Relaxed surfaces of WAlNaBaO6 (P42/mmc)

Miller indices refer to the conventional cell with roughly a = 5.5 Å, c = 7.8 Å. A slab's termination, or an adsorbate's site, needn't be the most stable one. Unless it was free, the lattice is the bulk crystal's, which may come from another functional.

A (112) slab (8 Al, 8 Ba, 8 Na, 48 O and 8 W atoms), relaxed in r2SCAN:
80
Lattice="7.7317 0 0 0 10.9664 0 0 0 26.7594" pbc="T T F"
O 2.006 2.823 7.918
O 1.859 8.306 7.918
O 1.949 0.022 8.036
O 1.917 5.506 8.036
Ba 0.01 1.563 8.937
Ba 3.856 7.046 8.937
O 4.137 4.204 8.976
O 7.461 9.687 8.976
W 2.256 4.122 9.075
O 7.429 4.144 9.093
W 1.61 9.605 9.075
O 4.168 9.627 9.093
Na 3.543 1.126 9.29
Na 0.323 6.609 9.29
Al 5.787 4.206 9.653
Al 5.811 9.689 9.653
O 5.862 0.192 10.596
O 1.986 2.783 10.563
O 5.736 5.675 10.596
O 1.88 8.266 10.563
O 5.696 2.82 10.715
O 2.077 5.481 10.657
O 5.901 8.303 10.715
O 1.789 10.964 10.657
Al 1.915 1.419 11.9
Ba 0.096 4.191 11.923
Al 1.951 6.902 11.9
Ba 3.77 9.674 11.923
O 3.873 1.383 12.044
O 7.719 1.5 11.993
O 7.725 6.867 12.044
O 3.879 6.983 11.993
W 5.816 1.45 12.084
Na 3.782 4.188 12.094
W 5.782 6.934 12.084
Na 0.084 9.671 12.094
O 5.855 0.04 13.339
O 1.948 2.826 13.34
O 5.743 5.523 13.339
O 1.918 8.309 13.34
O 1.877 0.089 13.42
O 5.814 2.786 13.419
O 1.989 5.572 13.42
O 5.784 8.269 13.419
Na 7.648 1.424 14.665
O 0.007 4.228 14.716
W 1.95 4.161 14.676
Na 3.949 6.907 14.665
W 1.916 9.644 14.676
O 3.859 9.711 14.716
Ba 3.962 1.42 14.836
O 3.853 4.111 14.767
Ba 7.635 6.903 14.836
O 0.013 9.594 14.767
Al 5.78 4.192 14.859
Al 5.817 9.675 14.859
O 1.831 2.792 16.044
O 2.035 8.275 16.044
O 5.943 0.131 16.103
O 5.655 5.614 16.103
O 5.852 2.829 16.196
O 1.996 5.42 16.164
O 5.745 8.312 16.196
O 1.87 10.903 16.164
Al 1.921 1.406 17.106
Al 1.945 6.889 17.106
Na 7.409 4.486 17.47
Na 4.189 9.969 17.47
O 3.564 1.467 17.666
W 6.122 1.489 17.684
O 0.302 6.951 17.666
W 5.476 6.973 17.684
O 0.271 1.407 17.784
Ba 3.875 4.049 17.823
O 3.595 6.891 17.784
Ba 7.722 9.532 17.823
O 5.783 0.106 18.724
O 5.815 5.589 18.724
O 5.872 2.788 18.841
O 5.725 8.272 18.841

A (112) slab (8 Al, 8 Ba, 8 Na, 48 O and 8 W atoms), relaxed in r2SCAN with the first 40 atoms held:
80
Lattice="7.7317 0 0 0 10.9664 0 0 0 25.4068" pbc="T T F"
O 5.795 0.035 10.647
O 5.799 2.765 10.642
O 5.803 5.519 10.647
O 5.799 8.248 10.642
O 1.937 0.029 10.653
O 1.933 2.782 10.659
O 1.929 5.512 10.653
O 1.933 8.265 10.659
Ba 0 1.411 12.021
Na 3.866 1.411 12.021
O 3.861 4.15 12.024
O 0.005 4.155 12.018
W 1.933 4.152 12.021
Al 5.799 4.152 12.021
Na 0 6.894 12.021
Ba 3.866 6.894 12.021
O 0.005 9.633 12.024
W 1.933 9.636 12.021
O 3.861 9.638 12.018
Al 5.799 9.636 12.021
O 1.933 0.04 13.383
O 5.799 0.057 13.4
O 1.937 2.793 13.388
O 5.795 2.786 13.395
O 1.933 5.523 13.383
O 5.799 5.54 13.4
O 1.929 8.276 13.388
O 5.803 8.27 13.395
Al 1.933 1.427 14.762
O 3.871 1.43 14.76
W 5.799 1.427 14.762
O 7.727 1.424 14.765
Ba 0 4.168 14.762
Na 3.866 4.168 14.762
Al 1.933 6.91 14.762
O 3.871 6.907 14.765
W 5.799 6.91 14.762
O 7.727 6.913 14.76
Na 0 9.652 14.762
Ba 3.866 9.652 14.762
O 1.94 0.739 7.65
O 1.927 2.105 7.663
O 1.926 6.223 7.65
O 1.939 7.589 7.663
O 5.75 0.037 7.983
O 5.818 2.751 7.981
O 5.848 5.52 7.983
O 5.78 8.234 7.981
Ba 3.781 4.169 8.528
Ba 0.085 9.652 8.528
W 5.732 1.396 9.136
W 5.866 6.879 9.136
Na 7.315 4.104 9.177
Na 4.283 9.587 9.177
O 0.037 1.356 9.36
Al 1.944 1.409 9.443
O 3.822 1.454 9.368
O 3.828 6.839 9.36
O 0.044 6.938 9.368
Al 1.922 6.892 9.443
O 5.873 0.095 16.246
O 5.72 2.733 16.25
O 5.724 5.578 16.246
O 5.878 8.216 16.25
O 1.973 0.144 16.259
O 1.894 2.776 16.288
O 1.893 5.627 16.259
O 1.971 8.259 16.288
W 2.599 4.203 17.248
W 1.267 9.686 17.248
Al 5.604 4.151 17.289
Al 5.994 9.635 17.289
Na 0.008 2.109 17.469
Na 3.857 7.592 17.469
Ba 3.868 1 17.923
Ba 7.729 6.484 17.923
O 7.029 4.191 18.218
O 4.568 9.674 18.218
O 4.097 4.059 18.283
O 7.5 9.542 18.283

A (110) slab (12 Al, 12 Ba, 12 Na, 72 O and 12 W atoms), relaxed in r2SCAN with the first 40 atoms held:
120
Lattice="10.9664 0 0 0.0641 10.9662 0 0 0 25.4734" pbc="T T F"
O 2.75 0.009 11.77
O 5.48 0.003 11.766
O 8.233 0.009 11.77
O 10.963 0.003 11.774
W 4.12 1.371 11.77
W 9.604 1.371 11.77
O 2.761 2.738 11.774
O 5.491 2.733 11.77
O 8.244 2.738 11.766
O 10.974 2.733 11.77
Al 1.395 4.112 11.77
Al 6.878 4.112 11.77
O 2.782 5.492 11.77
O 5.512 5.487 11.774
O 8.265 5.492 11.77
O 10.995 5.487 11.766
W 4.152 6.854 11.77
W 9.636 6.854 11.77
O 2.793 8.221 11.766
O 5.523 8.216 11.77
O 8.276 8.221 11.774
O 11.006 8.216 11.77
Al 1.427 9.595 11.77
Al 6.91 9.595 11.77
Na 1.379 1.371 13.703
O 4.118 1.374 13.698
Ba 6.862 1.371 13.703
O 9.606 1.368 13.698
O 1.398 4.11 13.708
Na 4.136 4.112 13.703
O 6.875 4.115 13.708
Ba 9.62 4.112 13.703
Ba 1.411 6.854 13.703
O 4.155 6.851 13.698
Na 6.894 6.854 13.703
O 9.633 6.857 13.698
O 1.424 9.598 13.708
Ba 4.168 9.595 13.703
O 6.913 9.593 13.708
Na 9.652 9.595 13.703
O 0.97 3.562 6.582
O 1.851 10.144 6.58
O 6.457 4.881 6.941
O 7.33 8.825 6.942
O 5.07 0.126 7.337
O 8.654 2.615 7.337
O 3.294 5.568 7.494
O 10.493 8.139 7.494
O 3.18 2.8 7.827
W 1.877 4.356 7.793
W 0.944 9.351 7.793
O 10.609 10.908 7.826
W 7.422 3.874 7.948
W 6.365 9.833 7.948
Al 9.188 1.083 8.045
Al 4.536 1.658 8.045
O 8.814 5.249 8.018
O 0.651 5.732 8.044
O 2.17 7.975 8.045
O 4.973 8.46 8.019
O 7.691 0.168 8.146
O 6.034 2.573 8.147
Al 10.07 6.493 8.118
Al 3.717 7.215 8.118
O 1.542 3.987 9.639
O 1.28 9.721 9.639
Ba 1.379 1.371 9.654
Ba 6.894 6.854 9.666
O 4.172 1.263 9.763
O 9.552 1.478 9.763
O 7.09 4.194 9.784
O 4.113 6.769 9.79
O 9.675 6.939 9.79
O 6.698 9.515 9.784
Ba 4.308 4.124 9.866
Ba 9.48 9.583 9.867
Na 6.862 1.37 10.166
Na 9.677 4.095 10.179
Na 1.411 6.853 10.153
Na 4.109 9.612 10.178
O 2.72 0.005 15.648
O 2.757 2.745 15.649
O 8.238 2.747 15.643
O 5.497 2.761 15.649
O 0.034 5.48 15.639
O 2.775 5.462 15.65
O 5.514 5.479 15.649
O 8.232 5.489 15.646
O 2.788 8.228 15.639
O 5.555 8.219 15.649
O 8.275 8.229 15.648
O 8.292 10.947 15.647
O 0.065 10.964 15.649
O 5.55 10.961 15.644
O 0.037 2.737 15.65
W 1.42 4.088 15.715
W 6.854 4.138 15.716
O 11.013 8.246 15.652
W 1.403 9.622 15.715
W 6.936 9.572 15.716
Al 4.126 1.367 15.863
Al 9.601 1.377 15.862
Al 4.15 6.858 15.859
Al 9.641 6.853 15.858
Na 6.886 1.374 17.364
Na 9.627 4.146 17.362
Na 1.431 6.857 17.361
Na 4.167 9.604 17.362
O 9.665 1.299 17.64
O 4.05 1.436 17.64
O 1.408 4.098 17.566
O 6.862 4.13 17.567
O 4.214 6.788 17.638
O 9.567 6.912 17.637
O 1.415 9.612 17.566
O 6.929 9.58 17.567
Ba 1.376 1.373 17.764
Ba 4.137 4.11 17.764
Ba 6.891 6.855 17.762
Ba 9.654 9.592 17.764

A (210) slab (10 Al, 10 Ba, 10 Na, 60 O and 10 W atoms), relaxed in r2SCAN with the first 36 atoms held:
100
Lattice="7.7771 0 0 0 12.2249 0 0 0 28.0239" pbc="T T F"
Al 0 3.667 12.175
O 1.956 3.667 12.175
W 3.889 3.667 12.175
O 5.821 3.667 12.175
Na 1.944 9.78 12.175
Na 5.833 9.78 12.175
O 0 5.505 12.792
O 3.889 5.495 12.789
O 0 11.611 12.781
O 3.889 11.608 12.79
Ba 1.944 1.222 13.398
Ba 5.833 1.222 13.398
W 0 7.335 13.398
O 1.932 7.335 13.398
Al 3.889 7.335 13.398
O 5.845 7.335 13.398
O 0 3.059 14.015
O 3.889 3.062 14.006
O 0 9.165 14.004
O 3.889 9.175 14.007
Na 1.944 4.89 14.62
Na 5.833 4.89 14.62
Al 0 11.002 14.62
O 1.956 11.002 14.62
W 3.889 11.002 14.62
O 5.821 11.002 14.62
O 0 0.615 15.237
O 3.889 0.605 15.234
O 0 6.721 15.226
O 3.889 6.718 15.235
W 0 2.445 15.843
O 1.932 2.445 15.843
Al 3.889 2.445 15.843
O 5.845 2.445 15.843
Ba 1.944 8.557 15.843
Ba 5.833 8.557 15.843
O 0 4.398 6.851
O 3.889 9.415 7.975
Ba 2.028 11.259 8.421
Ba 5.749 11.259 8.421
O 2.05 4.865 8.486
O 5.727 4.865 8.486
W 0 5.027 8.451
Al 3.889 5.108 8.749
O 0 6.829 8.856
O 0 0.66 9.148
O 3.889 6.827 9.093
O 3.889 0.529 9.152
W 3.889 8.683 9.64
O 1.899 8.672 9.658
O 5.878 8.672 9.658
Na 2.012 2.439 9.863
Na 5.765 2.439 9.863
Al 0 8.629 9.895
O 0 4.153 10.136
O 0 10.439 10.088
O 3.889 4.248 10.318
O 3.889 10.404 10.406
W 0 0.048 10.92
Al 3.889 0.003 10.931
Ba 1.955 6.185 10.947
Ba 5.822 6.185 10.947
O 1.915 12.194 10.942
O 5.862 12.194 10.942
O 0 1.847 11.548
O 3.889 1.86 11.55
O 0 7.939 11.528
O 3.889 7.945 11.526
O 0 4.232 16.423
O 0 10.363 16.399
O 3.889 4.196 16.538
O 3.889 10.448 16.473
O 1.97 6.032 17.013
O 5.807 6.032 17.013
Na 1.783 11.887 17.003
Na 5.994 11.887 17.003
Al 0 6.024 17.106
W 3.889 6.056 17.093
O 0 7.851 17.57
O 3.889 1.741 17.679
O 0 1.887 17.697
O 3.889 7.914 17.727
Al 3.889 9.762 18.186
O 1.975 9.605 18.332
O 5.802 9.605 18.332
W 0 9.561 18.48
Ba 1.924 3.73 18.584
Ba 5.853 3.73 18.584
O 0 5.418 18.834
O 3.889 5.529 18.879
O 0 11.358 18.9
Al 0 0.807 19.085
O 3.889 11.318 19.211
W 3.889 0.937 19.306
Na 1.704 7.19 19.251
Na 6.073 7.19 19.251
O 1.851 1.023 19.354
O 5.926 1.023 19.354
O 0 8.768 20.041
O 3.889 2.169 20.555

A (211) slab (10 Al, 10 Ba, 10 Na, 60 O and 10 W atoms), relaxed in r2SCAN with the first 32 atoms held:
100
Lattice="9.5064 0 0 -3.2181 10.4836 0 0 0 27.4694" pbc="T T F"
Al 0 4.277 11.984
Al -1.609 9.518 11.984
O 2.399 0.706 12.565
O 7.149 0.699 12.562
O 1.6 3.317 12.571
Ba 6.344 3.323 12.567
O 0.786 5.947 12.572
O 5.543 5.948 12.564
O -0.009 8.558 12.571
Na 4.735 8.564 12.567
W 3.181 2.369 13.15
W 1.572 7.61 13.15
Ba 0.018 1.414 13.733
O 4.762 1.42 13.73
O -0.786 4.038 13.739
O 3.964 4.031 13.735
Na -1.591 6.656 13.733
O 3.153 6.662 13.73
O -2.399 9.273 13.736
O 2.358 9.274 13.728
Al 6.362 0.46 14.316
Al 4.753 5.702 14.316
O 2.399 2.131 14.896
O 7.149 2.131 14.905
Na 1.591 4.748 14.899
O 6.354 4.742 14.903
O 0.786 7.366 14.894
O 5.543 7.374 14.897
Ba -0.018 9.99 14.899
O 4.745 9.984 14.903
W 7.934 3.794 15.483
W 6.325 9.036 15.483
O 1.565 4.722 6.853
O -0.241 9.251 7.503
W 2.173 4.894 8.444
O 1.947 0.948 8.554
O 4.548 1.388 8.688
Ba 6.528 9.389 8.654
O 3.57 3.836 8.814
O 2.56 6.638 8.842
W 0.197 10.404 8.765
O 8.671 1.296 9.098
O 7.127 6.572 9.086
Na 8.007 3.709 9.32
O 1.721 9.215 9.354
O 0.904 4.499 9.69
Al 4.875 2.799 9.766
Al 3.153 8.254 9.879
Ba 0.011 7.226 9.999
O 5.647 4.5 10.188
O 4.754 7.193 10.21
O 4.143 9.727 10.161
O 6.415 1.952 10.309
O -0.675 9.718 10.315
Na 1.414 1.941 10.457
W 7.985 0.943 10.707
W 6.374 6.274 10.699
O 0.098 0.029 11.337
O 3.921 2.595 11.337
O -1.48 5.27 11.284
O -0.686 2.67 11.372
Ba 3.281 5.262 11.447
O 2.408 7.8 11.446
O -2.36 7.876 11.388
Na 1.748 10.461 11.57
Na 4.672 2.9 15.95
Ba 3.091 8.048 15.977
O 0.804 0.189 16.094
O 5.645 0.226 16.128
O -0.039 2.816 16.077
O -0.792 5.417 16.102
O 3.99 5.51 16.087
O -1.649 8.092 16.056
Al 1.508 1.913 16.748
Al -0.035 7.086 16.732
Na 7.942 1.02 17.055
O 2.307 3.603 17.082
O 3.271 1.05 17.178
O 7.084 3.446 17.191
O 1.622 6.224 17.239
O 0.808 8.841 17.159
O 5.59 8.851 17.42
Ba 6.441 6.133 17.519
W 3.045 5.11 17.805
W 4.674 0.03 17.884
Na -1.496 9.474 18.197
O 4.621 4.102 18.324
O 0.951 1.711 18.443
O -0.777 6.943 18.354
Al 4.339 8.465 18.523
O 5.513 1.571 18.627
O 4.021 6.816 18.573
O 3.041 9.499 18.632
Al 6.116 3.219 18.691
Ba -0.236 4.241 18.799
Na 1.14 7.741 19.295
O 0.504 10.164 19.401
O 2.309 4.842 19.458
Ba 2.942 2.228 19.744
O 7.091 3.926 19.86
